Relaxed point defects in Cs2In4O7 (P-31m)

Each is one defect in a periodic cell, named by the atoms that it adds and removes. Nearby atoms may have rearranged, and its site needn't be the most stable one. Unless it was free, the lattice is the bulk crystal's, which may come from another functional.

One O vacancy (Cs12In24O41, charge +2), loosely relaxed in r2SCAN:
77
Lattice="8.593 4.9612 0 0 9.9224 0 0 0 14.935" pbc="T T T"
Cs 0.016 6.586 0.011
Cs 5.692 6.621 -0.001
Cs 5.713 13.205 0.004
In 2.863 4.96 2.053
In 5.728 9.922 2.053
O 7.558 6.73 2.427
O 2.045 9.911 2.431
O 4.884 4.958 2.549
O 1.852 6.71 2.548
O 4.717 8.169 2.529
O 7.756 9.926 2.522
O 4.716 11.68 2.52
O 7.589 13.142 2.468
In 0.013 0.028 2.643
O 1.852 3.209 2.551
In 5.708 3.296 3.71
In 0 6.592 3.712
In 5.707 6.63 3.708
In 2.887 8.258 3.708
In 8.584 8.295 3.7
In 2.89 11.582 3.701
O 0.943 1.637 4.73
O 6.64 4.966 4.799
O 0.983 8.228 4.807
O 3.874 3.202 4.934
O 0.835 4.957 4.932
O 3.877 6.717 4.925
O 6.746 8.167 4.888
O 3.699 9.927 4.887
O 6.744 11.684 4.886
In 2.864 4.962 5.407
In 5.729 9.925 5.389
In 8.58 14.856 5.49
O 0.005 0.004 7.466
Cs 2.877 1.66 7.457
Cs 5.712 3.302 7.474
O 2.863 4.96 7.477
Cs 0.003 6.6 7.477
Cs 5.714 6.623 7.464
Cs 2.876 8.26 7.467
Cs 8.591 8.284 7.455
O 5.728 9.925 7.454
In 0.006 0.024 9.444
In 2.863 4.96 9.542
In 5.728 9.924 9.524
O 1.849 3.201 10.044
O 4.894 4.958 10.043
O 1.846 6.718 10.042
O 4.714 8.169 10.004
O 7.758 9.926 9.996
O 4.715 11.683 9.995
O 7.608 6.659 10.12
O 1.947 9.919 10.136
O 7.642 13.236 10.186
In 2.885 1.667 11.219
In 5.702 3.301 11.227
In 0.007 6.589 11.229
In 5.706 6.627 11.221
In 2.885 8.254 11.222
In 8.592 8.293 11.217
In 8.585 14.86 12.292
O 3.877 3.206 12.41
O 0.836 4.959 12.408
O 3.876 6.715 12.401
O 6.74 8.175 12.382
O 3.708 9.927 12.381
O 6.74 11.676 12.378
O 1.005 1.748 12.464
O 6.552 4.973 12.494
O 1.032 8.154 12.502
In 2.863 4.963 12.878
In 5.729 9.926 12.876
Cs 2.884 1.681 14.925
O 2.862 4.962 14.932
Cs 2.899 8.266 14.931
Cs 8.576 8.296 14.919
O 5.73 9.925 14.933

One Cs vacancy (Cs11In24O42, charge -1), relaxed in r2SCAN:
77
Lattice="8.593 4.9612 0 0 9.9224 0 0 0 14.935" pbc="T T T"
O 3.01 5.03 0
Cs 5.716 13.219 0.023
In 0.012 9.851 2.049
In 5.664 9.949 2.047
In 2.923 5.01 2.053
O 1.838 6.715 2.548
O 1.894 3.293 2.629
O 4.928 4.962 2.569
O 7.631 6.645 2.607
O 4.729 8.162 2.564
O 2.029 9.93 2.556
O 7.669 9.911 2.611
O 4.693 11.703 2.568
O 7.569 13.099 2.58
In 2.867 1.667 3.745
In 0 3.309 3.707
In 5.746 6.607 3.742
In 2.866 8.269 3.725
In 8.584 11.566 3.743
In 5.727 3.306 3.76
O 1.027 1.77 4.939
O 0.815 4.97 4.95
O 3.866 6.701 4.91
O 1.015 8.18 4.923
O 3.719 9.92 4.922
O 3.892 3.199 4.971
O 6.561 4.959 4.963
O 6.757 8.142 4.951
O 6.741 11.683 4.958
In 0.002 0.017 5.397
In 2.849 4.947 5.397
In 5.749 9.908 5.397
Cs 2.865 8.265 7.445
O 0.001 0.005 7.464
Cs 0.005 3.301 7.465
Cs 5.731 3.31 7.482
O 2.86 4.954 7.465
Cs 0 6.623 7.463
Cs 5.725 6.607 7.462
O 5.733 9.92 7.465
Cs 2.871 11.569 7.464
In 0.004 0.019 9.531
In 2.846 4.95 9.532
In 5.747 9.912 9.533
O 1.846 3.183 9.989
O 4.876 4.951 10.009
O 1.85 6.724 9.959
O 7.561 6.731 9.977
O 4.711 8.162 9.97
O 2.039 9.911 9.96
O 7.78 9.919 9.979
O 4.724 11.666 10.003
O 7.586 13.144 10.015
In 0.015 6.603 11.184
In 5.732 6.627 11.186
In 2.866 8.268 11.169
In 8.592 8.266 11.221
In 2.856 11.567 11.184
In 5.727 13.227 11.202
O 0.958 1.673 12.301
O 0.928 4.953 12.314
O 6.71 8.244 12.32
O 3.871 3.197 12.378
O 6.563 4.972 12.375
O 3.897 6.738 12.351
O 1.03 8.133 12.357
O 3.674 9.929 12.356
O 6.752 11.668 12.363
In 2.932 4.985 12.882
In 5.678 9.963 12.882
In 8.58 14.805 12.88
Cs 2.316 1.968 14.933
Cs 0.016 6.038 14.933
Cs 6.227 6.887 14.929
Cs 2.862 8.29 14.903
O 0.013 9.746 14.932
O 5.579 10.008 14.932

One In vacancy (Cs12In23O42, charge -3), loosely relaxed in r2SCAN:
77
Lattice="8.593 4.9612 0 0 9.9224 0 0 0 14.935" pbc="T T T"
O 5.734 9.921 0.036
Cs 0 3.281 0.093
Cs 5.746 3.318 0.081
Cs 5.793 6.581 0.088
Cs 2.843 8.281 0.075
Cs 2.804 11.536 0.105
Cs 8.589 11.643 0.09
In 2.87 4.972 2.038
In 5.731 9.927 2.11
O 1.874 3.247 2.521
O 4.864 4.96 2.506
O 1.863 6.694 2.503
O 4.721 8.172 2.55
O 7.757 9.921 2.541
O 4.711 11.68 2.535
O 7.604 6.688 2.654
O 1.991 9.928 2.655
O 7.596 13.159 2.651
In 0.001 0.004 3.736
In 2.854 1.65 3.735
In 0.001 3.295 3.734
In 5.745 3.319 3.729
In 0 6.636 3.729
In 5.75 6.608 3.73
In 2.849 8.282 3.728
O 1 1.732 4.813
O 6.608 4.965 4.81
O 0.995 8.207 4.806
O 3.887 3.21 4.928
O 0.837 4.971 4.926
O 3.877 6.717 4.911
O 6.723 11.649 4.947
O 6.732 8.195 4.962
O 3.736 9.929 4.956
In 2.866 4.963 5.353
In 5.73 9.921 5.426
Cs 2.837 1.638 7.385
Cs 5.778 3.344 7.37
O 2.868 4.96 7.426
Cs 5.764 6.601 7.381
Cs 0.005 6.66 7.375
Cs 8.591 8.215 7.381
Cs 2.807 8.302 7.372
O 5.733 9.928 7.492
O 0.02 9.906 7.556
In 2.868 4.966 9.485
In 0.005 9.921 9.532
In 5.732 9.927 9.541
O 1.865 3.224 10.001
O 4.882 4.957 9.987
O 1.856 6.706 9.983
O 7.567 6.74 10.042
O 4.723 8.17 10.017
O 2.061 9.921 10.049
O 7.759 9.917 10.009
O 4.714 11.678 10.007
O 7.567 13.101 10.05
In 0.002 3.309 11.2
In 0.003 6.611 11.198
In 5.733 6.614 11.198
In 2.868 8.268 11.197
In 2.872 11.576 11.203
In 5.728 13.227 11.198
O 1.03 1.781 12.348
O 3.885 3.205 12.394
O 0.839 4.965 12.39
O 6.539 4.962 12.351
O 3.877 6.71 12.376
O 1.034 8.14 12.351
O 6.743 8.176 12.414
O 3.718 9.924 12.413
O 6.734 11.66 12.4
In 2.865 4.957 12.857
In 0.003 9.92 12.863
In 5.732 9.918 12.913
O 0.008 9.916 14.839
O 2.869 4.962 14.907

One In vacancy (Cs12In23O42, charge -2, atomic moments summing to 0.8 μB), loosely relaxed in r2SCAN:
77
Lattice="8.593 4.9612 0 0 9.9224 0 0 0 14.935" pbc="T T T"
O 5.738 9.947 0.015
Cs 8.591 12.069 0.211
Cs 2.404 1.394 0.279
Cs 6.186 6.33 0.259
In 2.859 4.966 2.031
In 5.737 9.928 2.089
O 4.854 4.97 2.518
O 1.863 6.696 2.51
O 7.76 9.932 2.539
O 4.69 11.663 2.536
O 1.884 3.238 2.556
O 4.744 8.167 2.551
O 7.606 13.188 2.65
O 7.629 6.67 2.678
O 1.968 9.917 2.688
In 0.013 3.305 3.72
In 5.733 3.317 3.685
In 0 6.622 3.743
In 2.865 8.267 3.705
In 0.006 9.924 3.75
In 5.741 6.622 3.762
In 2.872 11.571 3.78
O 1.001 1.705 4.826
O 6.632 4.971 4.788
O 0.977 8.215 4.798
O 3.916 3.222 4.931
O 0.846 4.956 4.921
O 3.862 6.723 4.918
O 6.721 11.649 4.908
O 6.743 8.195 4.955
O 3.744 9.918 4.953
In 2.869 4.959 5.37
In 5.742 9.922 5.429
Cs 2.425 8.548 7.222
Cs 6.181 13.482 7.198
Cs 0.004 2.823 7.26
O 2.861 4.937 7.444
Cs 0.014 6.236 7.506
Cs 5.395 6.822 7.516
O 5.753 9.966 7.494
Cs 3.224 11.783 7.523
O 8.54 4.967 7.587
In 2.874 4.965 9.506
In 5.735 9.931 9.543
In 8.578 4.96 9.607
O 1.867 3.216 10.008
O 4.896 4.97 9.987
O 1.848 6.709 9.977
O 4.73 8.187 10.047
O 2.031 9.945 10.039
O 7.75 9.915 10.026
O 4.714 11.663 10.039
O 7.585 13.097 10.038
O 7.555 6.724 10.058
In 2.868 1.66 11.23
In 5.724 3.305 11.166
In 0.003 6.607 11.217
In 5.726 6.614 11.236
In 2.866 8.269 11.162
In 8.591 8.279 11.176
O 3.863 6.699 12.349
O 1.039 8.158 12.34
O 1.009 1.791 12.359
O 3.877 3.225 12.354
O 6.56 4.94 12.362
O 0.842 4.971 12.368
O 6.746 8.174 12.418
O 3.697 9.915 12.409
O 6.725 11.668 12.384
In 2.856 4.956 12.849
In 0.017 9.924 12.775
In 5.72 9.919 12.888
O 0.059 9.921 14.796
Cs 5.36 3.094 14.87
O 2.844 4.923 14.9
Cs 3.213 8.057 14.883
Cs 8.582 8.66 14.885

One interstitial O atom (Cs12In24O43, charge -2), loosely relaxed in r2SCAN:
79
Lattice="8.593 4.9612 0 0 9.9224 0 0 0 14.935" pbc="T T T"
Cs 0.24 6.663 0.002
Cs 8.408 8.213 0.004
O 5.875 9.833 0.008
O 1.224 10.052 0.005
Cs 2.869 1.979 0.059
Cs 3.121 8.431 0.121
In 0.019 9.92 1.74
In 2.892 4.983 2.063
In 5.8 9.906 2.073
O 1.901 3.239 2.607
O 4.901 4.942 2.567
O 1.903 6.72 2.598
O 7.654 6.696 2.575
O 4.77 8.193 2.634
O 7.813 9.921 2.566
O 4.755 11.624 2.604
O 7.667 13.139 2.599
O 1.947 9.913 2.763
In 5.796 6.597 3.715
In 5.789 13.229 3.717
In 0.039 3.289 3.754
In 0.043 6.634 3.761
In 2.882 8.281 3.801
In 2.881 11.558 3.781
O 3.927 3.201 4.938
O 0.866 4.965 4.942
O 6.601 4.96 4.946
O 3.925 6.703 4.935
O 6.781 8.167 4.948
O 6.771 11.67 4.941
O 1.049 1.798 5.024
O 1.055 8.121 5.045
O 3.727 9.925 5.021
In 2.895 4.953 5.395
In 0.054 9.92 5.39
In 5.76 9.916 5.413
Cs 5.75 6.619 7.418
Cs 5.756 13.225 7.426
O 0.001 0.002 7.494
Cs 0.02 3.313 7.473
O 2.882 4.957 7.46
Cs 0.023 6.613 7.475
Cs 2.878 8.275 7.524
O 5.772 9.929 7.48
Cs 2.878 11.582 7.518
In 2.898 4.972 9.526
In 5.749 9.934 9.543
In 8.54 4.969 9.622
O 4.928 4.96 9.923
O 7.58 6.803 9.878
O 7.589 13.053 9.901
O 1.884 3.223 10.006
O 1.871 6.714 9.995
O 4.709 8.189 10
O 2.01 9.927 10.011
O 7.775 9.922 10.006
O 4.709 11.68 10.001
In 5.766 6.618 11.132
In 2.857 1.657 11.227
In 0.013 3.298 11.183
In 0.018 6.63 11.19
In 2.849 8.288 11.226
In 5.772 13.238 11.154
O 6.806 4.973 12.058
O 0.988 1.761 12.344
O 3.913 3.264 12.345
O 3.89 6.683 12.306
O 6.746 11.649 12.343
O 0.835 4.965 12.381
O 0.999 8.177 12.368
O 6.742 8.163 12.351
O 3.747 9.942 12.374
In 2.85 4.975 12.867
In 5.756 9.903 12.879
In 0.054 9.926 13.198
Cs 5.519 6.452 14.833
O 7.425 4.841 14.922
O 2.766 5.048 14.933
Cs 5.793 12.9 14.909

One interstitial O atom (Cs12In24O43, charge -1, atomic moments summing to 0.9 μB), loosely relaxed in r2SCAN:
79
Lattice="8.593 4.9612 0 0 9.9224 0 0 0 14.935" pbc="T T T"
O 0.906 0.568 0.011
O 2.878 5.03 -0.001
Cs 0.129 6.605 0.034
O 5.772 9.86 0.004
O 7.741 14.318 -0.001
Cs 2.963 8.394 0.066
Cs 5.713 13.03 0.112
In 0.027 9.911 1.913
In 2.894 4.954 2.065
In 5.767 9.872 2.072
O 7.605 6.687 2.521
O 1.896 3.195 2.556
O 4.911 4.912 2.563
O 1.882 6.687 2.579
O 4.738 8.141 2.572
O 7.786 9.906 2.556
O 4.76 11.614 2.599
O 2.003 9.865 2.655
O 7.656 13.146 2.676
In 0.03 3.274 3.717
In 5.771 6.579 3.72
In 2.883 11.538 3.737
In 0.036 6.597 3.773
In 2.882 8.241 3.777
In 5.769 13.204 3.768
O 1.031 1.74 4.933
O 3.904 3.179 4.945
O 0.866 4.926 4.929
O 3.919 6.682 4.92
O 6.769 8.153 4.907
O 6.588 4.955 4.959
O 1.067 8.105 5.024
O 3.728 9.902 4.966
O 6.773 11.653 4.966
In 2.891 4.942 5.404
In 0.039 9.882 5.387
In 5.756 9.9 5.41
Cs 0.016 3.302 7.438
Cs 5.753 6.617 7.438
O 2.87 4.995 7.466
Cs 0.031 6.612 7.505
Cs 2.887 8.272 7.505
O 0.026 9.927 7.471
O 5.78 9.889 7.474
Cs 2.885 11.575 7.455
Cs 5.766 13.232 7.484
In 2.893 4.984 9.53
In 5.755 9.943 9.536
In 0.013 0.043 9.557
O 7.578 6.78 9.919
O 1.875 3.231 9.975
O 4.92 4.981 9.973
O 1.88 6.731 10.035
O 4.726 8.203 10.019
O 2.057 9.929 9.984
O 7.78 9.96 10.016
O 4.744 11.707 9.999
O 7.616 13.144 10.007
In 2.877 1.679 11.174
In 0.018 3.326 11.168
In 5.767 3.349 11.205
In 5.763 6.644 11.164
In 0.028 6.652 11.226
In 2.877 8.306 11.222
O 0.991 1.742 12.27
O 3.886 3.273 12.34
O 6.647 5.023 12.285
O 0.86 4.978 12.385
O 3.911 6.746 12.37
O 1.044 8.2 12.423
O 6.765 8.198 12.361
O 3.74 9.974 12.378
O 6.754 11.694 12.387
In 2.879 5.016 12.867
In 5.758 9.934 12.873
In 0.028 9.936 13.031
Cs 2.932 1.858 14.829
Cs 5.685 6.49 14.876
Cs 8.526 8.285 14.908

One interstitial Cs atom (Cs13In24O42, charge +1), loosely relaxed in r2SCAN:
79
Lattice="8.593 4.9612 0 0 9.9224 0 0 0 14.935" pbc="T T T"
Cs 5.473 3.162 0.016
O 0.162 10.002 0.019
O 5.776 9.887 0.145
Cs 8.472 11.662 0.115
Cs 8.359 8.394 0.225
Cs 3.183 10.769 1.267
In 2.836 4.977 2.023
In 8.401 4.976 2.086
In 5.953 9.655 2.311
O 4.873 4.868 2.533
O 7.514 6.814 2.496
O 4.533 8.145 2.481
O 7.973 9.958 2.517
O 7.532 13.076 2.529
O 1.856 6.729 2.575
O 1.978 3.149 2.657
O 4.944 11.342 3.139
O 1.577 9.941 3.192
In 5.674 6.606 3.67
In 0.036 3.33 3.783
In 0.043 6.626 3.833
In 5.792 13.234 3.84
In 2.824 8.23 3.878
In 2.809 1.726 4.147
O 6.56 8.473 4.513
O 6.714 5.041 4.81
O 3.931 6.682 4.943
O 0.88 4.951 4.968
O 0.919 1.911 5.15
O 3.957 3.256 5.087
O 1.068 8.024 5.138
O 3.58 9.902 5.137
O 6.887 11.801 5.111
In 0.141 9.88 5.403
In 5.653 10.145 5.393
In 2.871 4.993 5.508
Cs 5.88 6.582 7.345
O 5.788 9.897 7.436
Cs 2.817 1.637 7.495
Cs 0.009 3.461 7.455
Cs 3.022 8.216 7.521
O 0.017 9.924 7.488
Cs 5.765 13.221 7.501
O 2.88 5.018 7.557
Cs 0.081 6.738 7.649
In 5.767 9.902 9.487
In 0.044 0.133 9.571
In 3.025 4.777 9.596
O 7.485 6.82 9.841
O 2.125 9.752 9.83
O 1.776 3.107 9.852
O 5.078 5.009 9.874
O 4.798 11.707 9.904
O 4.733 8.2 10.02
O 7.763 9.975 10.033
O 7.729 13.209 10.178
O 2.03 6.399 10.471
In 2.901 11.483 10.842
In 5.769 3.351 11.146
In 5.768 6.634 11.149
In 8.544 8.245 11.101
In 2.91 8.281 11.203
In 8.567 11.521 11.311
O 0.811 1.347 11.783
O 3.708 3.562 11.854
O 3.717 10.053 12.336
O 6.765 8.161 12.401
O 6.66 11.691 12.439
O 0.73 4.809 12.502
O 6.505 4.939 12.455
O 4.026 6.873 12.462
O 1.08 8.052 12.485
In 2.747 5.282 12.675
In 8.518 14.695 12.885
In 5.731 9.879 12.964
Cs 2.308 2.325 13.719
O 2.86 5.002 14.84
Cs 2.869 7.993 14.763
Cs 5.757 6.468 14.855

One interstitial In atom (Cs12In25O42, charge +3), loosely relaxed in r2SCAN:
79
Lattice="8.593 4.9612 0 0 9.9224 0 0 0 14.935" pbc="T T T"
In 4.008 9.924 1.413
In 2.886 4.969 2
In 0.051 9.931 1.97
O 2.208 9.924 2.442
O 8.242 9.924 2.396
O 2.065 3.129 2.532
O 4.936 4.961 2.547
O 2.058 6.806 2.53
O 7.691 6.72 2.568
O 4.836 8.378 2.574
O 4.837 11.47 2.572
O 7.705 13.144 2.605
In 6.323 9.929 2.963
In 0.248 3.284 3.699
In 0.25 6.643 3.711
In 5.841 6.583 3.711
In 5.843 13.275 3.719
In 2.97 8.218 3.868
In 2.972 11.636 3.865
O 6.749 8.445 4.615
O 6.746 11.414 4.624
O 1.092 1.724 4.911
O 4.064 3.194 4.946
O 1.036 4.964 4.865
O 6.642 4.975 4.915
O 4.058 6.729 4.94
O 1.101 8.198 4.934
O 3.718 9.93 4.985
In 3.033 4.961 5.436
In 0.044 9.922 5.452
In 5.652 9.927 5.705
Cs 2.854 1.67 7.546
O 2.921 4.95 7.464
O 8.521 4.971 7.475
Cs -0.001 6.602 7.501
Cs 2.854 8.262 7.543
Cs 8.587 8.274 7.499
Cs 5.732 6.612 7.557
O 5.94 9.883 7.628
Cs 5.738 13.231 7.564
In 2.82 4.963 9.526
In 8.512 4.965 9.539
In 5.682 9.92 9.668
O 1.961 9.919 9.912
O 1.761 3.229 9.98
O 4.838 4.949 10
O 1.751 6.694 9.958
O 7.484 6.707 10.025
O 4.643 8.163 9.986
O 7.708 9.918 10.035
O 4.642 11.676 9.983
O 7.496 13.142 10.041
In 2.761 1.652 11.09
In 2.76 8.264 11.079
In 5.638 3.306 11.204
In 5.635 6.608 11.198
In 8.497 8.273 11.195
In 8.501 11.564 11.199
O 0.877 1.71 12.285
O 3.758 3.191 12.328
O 3.746 6.702 12.298
O 0.9 8.192 12.292
O 3.552 9.923 12.314
O 0.729 4.961 12.423
O 6.612 8.19 12.391
O 6.619 11.657 12.397
O 6.404 4.963 12.451
In 2.76 4.948 12.799
In 8.428 4.944 12.8
In 5.558 9.927 12.807
Cs 2.504 1.817 14.488
Cs 2.595 8.089 14.457
Cs 5.491 3.269 14.899
O 2.845 4.953 14.886
Cs 5.559 6.594 14.902
Cs 8.309 8.349 14.88
O 0.058 9.876 14.877
O 5.399 9.913 14.912
Cs 8.343 11.617 14.928

One interstitial In atom (Cs12In25O42, charge +1), loosely relaxed in r2SCAN:
79
Lattice="8.593 4.9612 0 0 9.9224 0 0 0 14.935" pbc="T T T"
Cs 5.418 6.742 0.044
Cs 8.411 8.163 0.068
O 5.853 10.031 0.168
In 3.826 9.564 1.525
In 2.838 4.965 2.033
In 8.558 14.832 2.016
O 8.254 9.895 2.422
In 6.292 10.347 2.369
O 4.616 11.62 2.432
O 4.893 5.032 2.548
O 7.585 13.025 2.496
O 1.949 3.173 2.588
O 7.629 6.695 2.568
O 2.045 6.812 2.601
O 1.914 9.91 2.804
O 5.106 8.611 3.045
In 5.734 3.336 3.664
In 0.184 6.617 3.734
In 0.114 3.279 3.791
In 5.844 6.615 3.8
In 2.888 1.688 3.861
In 2.865 8.244 4.002
O 6.656 11.316 4.435
O 3.993 3.21 4.928
O 6.642 4.879 4.878
O 0.95 4.978 4.94
O 1.079 1.796 5.037
O 3.997 6.721 4.994
O 0.977 8.119 5.044
O 6.937 8.051 5.063
O 3.623 9.938 5.09
In 0.052 0.038 5.432
In 2.959 4.949 5.427
In 5.676 9.684 5.394
O 5.782 9.948 7.432
Cs 8.569 11.521 7.426
Cs 5.755 13.209 7.429
Cs 0.04 3.261 7.546
O 2.915 4.927 7.466
O 8.541 4.965 7.477
Cs 5.75 6.593 7.541
Cs 2.833 8.24 7.515
Cs 2.899 11.573 7.503
In 2.85 4.975 9.517
In 5.699 9.941 9.5
In 8.569 14.838 9.534
O 1.772 6.716 9.913
O 4.705 8.167 9.936
O 2.032 9.965 9.887
O 7.474 13.111 9.923
O 1.81 3.255 10.044
O 4.873 4.962 9.969
O 7.707 9.901 10.005
O 4.673 11.683 9.963
O 7.565 6.67 10.08
In 2.823 8.295 11.002
In 2.825 1.656 11.122
In 8.509 11.591 11.12
In 5.673 3.314 11.156
In 5.673 6.625 11.178
In 8.534 8.292 11.221
O 0.844 8.361 12.056
O 3.753 6.681 12.212
O 3.829 3.202 12.333
O 3.699 9.913 12.317
O 0.968 1.77 12.351
O 0.763 5.022 12.385
O 6.409 4.985 12.422
O 6.661 8.178 12.426
O 6.677 11.687 12.365
In 2.791 4.925 12.804
In 8.424 5.059 12.816
In 5.693 9.949 12.965
Cs 2.444 8.072 14.203
Cs 2.727 1.849 14.6
Cs 5.679 3.384 14.879
O 2.833 4.971 14.892
Cs 8.419 11.46 14.856
O 8.553 14.846 14.888

One interstitial In atom (Cs12In25O42, charge +2, atomic moments summing to 0.7 μB), loosely relaxed in r2SCAN:
79
Lattice="8.593 4.9612 0 0 9.9224 0 0 0 14.935" pbc="T T T"
Cs 8.32 11.609 0.032
In 4.049 9.926 1.399
In 2.879 4.97 2.018
In 0.064 9.929 2.007
O 8.259 9.924 2.41
O 2.059 3.13 2.534
O 4.932 4.964 2.539
O 2.051 6.806 2.533
O 2.191 9.923 2.496
O 7.686 6.731 2.567
O 4.85 8.367 2.589
O 4.853 11.488 2.585
O 7.697 13.132 2.605
In 6.334 9.931 2.974
In 0.246 3.282 3.71
In 0.247 6.645 3.725
In 5.837 6.588 3.708
In 5.839 13.271 3.716
In 2.964 8.233 3.863
In 2.966 11.622 3.86
O 6.763 8.43 4.648
O 6.761 11.425 4.661
O 1.092 1.746 4.947
O 4.054 3.193 4.949
O 1.025 4.963 4.887
O 6.637 4.976 4.92
O 4.049 6.732 4.943
O 1.101 8.176 4.966
O 3.707 9.931 5.019
In 3.026 4.962 5.423
In 0.051 9.922 5.428
In 5.654 9.925 5.699
Cs 2.855 1.667 7.527
O 2.92 4.952 7.46
O 8.533 4.966 7.466
Cs 5.735 6.612 7.529
Cs 2.856 8.26 7.525
Cs 8.589 8.275 7.478
Cs 8.591 11.562 7.486
Cs 5.738 13.23 7.531
O 5.921 9.873 7.635
In 2.82 4.961 9.518
In 8.516 4.964 9.527
In 5.682 9.917 9.67
O 1.967 9.918 9.906
O 1.762 3.227 9.975
O 4.841 4.949 9.981
O 1.752 6.692 9.958
O 7.483 6.707 10.003
O 4.64 8.159 9.976
O 7.711 9.918 10.031
O 4.641 11.678 9.971
O 7.494 13.141 10.017
In 2.766 1.648 11.082
In 2.764 8.266 11.073
In 5.638 3.309 11.185
In 5.636 6.605 11.181
In 8.497 8.268 11.185
In 8.499 11.569 11.19
O 0.873 1.697 12.262
O 3.756 3.198 12.311
O 3.747 6.698 12.284
O 0.891 8.209 12.269
O 3.577 9.922 12.307
O 0.724 4.96 12.418
O 6.394 4.963 12.434
O 6.617 8.179 12.368
O 6.621 11.667 12.374
In 8.413 4.947 12.815
In 2.755 4.951 12.802
In 5.586 9.924 12.833
Cs 2.49 1.837 14.481
Cs 2.558 8.075 14.456
Cs 5.485 3.292 14.911
O 2.835 4.954 14.887
Cs 5.545 6.591 14.918
Cs 8.29 8.335 14.92
O 5.545 9.915 14.921
O 8.584 14.848 14.89

O in place of one Cs atom (Cs11In24O43, charge +1), loosely relaxed in r2SCAN:
78
Lattice="8.593 4.9612 0 0 9.9224 0 0 0 14.935" pbc="T T T"
O 2.99 5.113 0.015
O 5.669 9.933 0.043
Cs 5.56 3.243 0.12
Cs 0.046 6.272 0.084
Cs 6.047 6.801 0.056
Cs 2.871 8.485 0.062
In 2.948 5.062 2.081
In 5.726 9.926 2.117
In 8.584 14.806 2.065
O 4.959 4.957 2.57
O 1.856 6.745 2.58
O 7.649 6.67 2.578
O 4.74 8.16 2.577
O 2.006 9.936 2.586
O 7.732 9.916 2.613
O 4.733 11.672 2.603
O 7.584 13.082 2.601
O 1.953 3.333 2.68
In 0.032 3.307 3.706
In 5.773 6.605 3.744
In 2.887 11.581 3.74
In 0.018 6.603 3.779
In 2.882 8.271 3.757
In 5.755 13.218 3.787
O 1.048 1.767 4.943
O 3.895 6.684 4.911
O 6.775 8.143 4.935
O 3.732 9.909 4.942
O 3.926 3.184 4.985
O 0.829 4.961 4.967
O 6.602 4.956 4.957
O 1.043 8.16 4.971
O 6.761 11.663 4.983
In 2.867 4.931 5.363
In 0.041 9.928 5.398
In 5.76 9.894 5.405
Cs 0.019 3.279 7.361
O 2.851 4.975 7.434
Cs 5.758 6.585 7.387
Cs 2.893 11.524 7.42
Cs 0.034 6.603 7.455
Cs 2.911 8.232 7.459
O 0.023 9.93 7.476
O 5.766 9.867 7.477
Cs 5.756 13.195 7.452
In 2.877 4.894 9.466
In 0.04 9.907 9.525
In 5.769 9.883 9.513
O 1.918 3.105 9.903
O 4.893 4.864 9.937
O 7.535 6.704 9.983
O 2.074 9.827 9.975
O 7.617 13.116 10.034
O 1.888 6.607 10.09
O 4.799 8.162 10.134
O 7.777 9.863 10.084
O 4.761 11.598 10.082
In 0.124 3.212 11.028
In 5.692 6.476 11.081
In 0.01 6.594 11.215
In 2.877 8.229 11.23
In 2.861 11.506 11.175
In 5.735 13.207 11.183
O 0.908 1.597 12.185
O 0.925 4.84 12.312
O 6.539 4.978 12.35
O 3.849 3.178 12.356
O 3.963 6.709 12.361
O 1.041 8.084 12.396
O 3.614 9.92 12.431
O 6.78 11.753 12.419
O 6.855 8.498 12.501
In 2.975 4.982 12.92
In 8.546 14.743 12.887
In 5.53 10.258 12.984
O 7.733 8.924 13.467
Cs 1.71 2.305 14.928
O 8.507 14.706 14.932

O in place of one Cs atom (Cs11In24O43, charge -1), loosely relaxed in r2SCAN:
78
Lattice="8.593 4.9612 0 0 9.9224 0 0 0 14.935" pbc="T T T"
Cs 2.296 1.984 0.008
O 3.043 4.999 0.02
Cs 6.163 6.882 0.04
O 0.019 9.8 0.012
O 5.474 10.127 0.079
Cs 5.797 13.229 0.118
In 2.934 5.021 2.075
In 0.02 9.873 2.065
In 5.645 9.976 2.111
O 1.891 3.307 2.637
O 4.932 4.971 2.616
O 1.845 6.722 2.568
O 7.634 6.654 2.646
O 4.727 8.173 2.595
O 2.036 9.945 2.583
O 7.662 9.925 2.628
O 4.696 11.74 2.625
O 7.569 13.133 2.625
In 0.003 3.323 3.732
In 2.864 1.686 3.774
In 5.731 3.326 3.821
In 5.746 6.622 3.779
In 2.867 8.279 3.756
In 8.586 11.581 3.752
O 3.869 6.716 4.949
O 1.02 8.19 4.949
O 3.727 9.933 4.95
O 1.029 1.784 4.968
O 3.883 3.218 5.007
O 0.816 4.985 4.96
O 6.556 4.98 5.017
O 6.763 8.154 4.975
O 6.749 11.693 4.993
In 0.002 0.025 5.415
In 2.847 4.965 5.435
In 5.756 9.919 5.426
Cs 0.011 3.311 7.464
O 2.835 4.972 7.501
O 8.577 5.017 7.487
Cs 5.752 6.607 7.466
Cs 2.875 8.245 7.461
O 5.796 9.893 7.489
Cs 2.892 11.576 7.459
Cs 8.583 11.606 7.464
Cs 5.726 13.218 7.537
In 0.042 0.025 9.547
In 2.802 4.972 9.576
In 5.788 9.855 9.552
O 1.915 3.114 9.908
O 1.837 6.786 9.883
O 2.082 9.885 9.918
O 4.849 4.895 10.025
O 4.721 8.121 9.953
O 4.795 11.613 10.048
O 7.615 13.147 10.026
O 7.581 6.739 10.061
O 7.805 9.863 10.054
In 5.707 6.562 11.147
In 0.163 3.279 11.206
In 0.062 6.587 11.181
In 2.866 8.247 11.166
In 2.9 11.532 11.152
In 5.781 13.204 11.222
O 1.23 4.978 12.074
O 1.049 1.596 12.248
O 3.917 6.732 12.337
O 3.968 3.095 12.431
O 6.569 4.977 12.382
O 1.031 8.129 12.361
O 6.225 8.297 12.434
O 3.591 9.91 12.382
O 6.825 11.681 12.41
In 3.114 4.935 12.92
In 0 9.85 12.902
O 7.585 8.463 13.002
In 5.518 10.199 12.992
Cs 0.032 5.782 14.831
Cs 2.799 8.274 14.925
